Relaxed point defects in LiIrRhSi2 (P4/nmm)

Each is one defect in a periodic cell, named by the atoms that it adds and removes. Nearby atoms may have rearranged, and its site needn't be the most stable one. Unless it was free, the lattice is the bulk crystal's, which may come from another functional.

One interstitial H atom (HIr4Li4Rh4Si8), relaxed in r2SCAN with the lattice free:
21
Lattice="-4.0506 -4.0132 0 0 8.0263 0 0 20.0657 -9.6169" pbc="T T T"
Ir -0.99 25.035 -9.614
Si -0.99 19.04 -8.414
Si -0.99 23.004 -8.414
Li -3.051 12.996 -7.257
Li -2.981 17.009 -7.257
Si -0.99 15.038 -6.044
Si -0.99 18.98 -6.044
Rh -0.99 12.996 -4.879
Rh -3.016 10.989 -4.844
Rh -3.016 15.002 -4.844
Rh -0.99 8.983 -4.738
Si -2.952 4.97 -3.621
Si -3.079 8.983 -3.621
H -0.99 8.983 -3.074
Li -0.99 6.956 -2.37
Li -0.99 11.01 -2.37
Si -3.042 0.956 -1.247
Si -2.989 4.97 -1.247
Ir -0.99 0.956 -0.061
Ir -3.016 -1.05 -0.016
Ir -3.016 2.963 -0.016
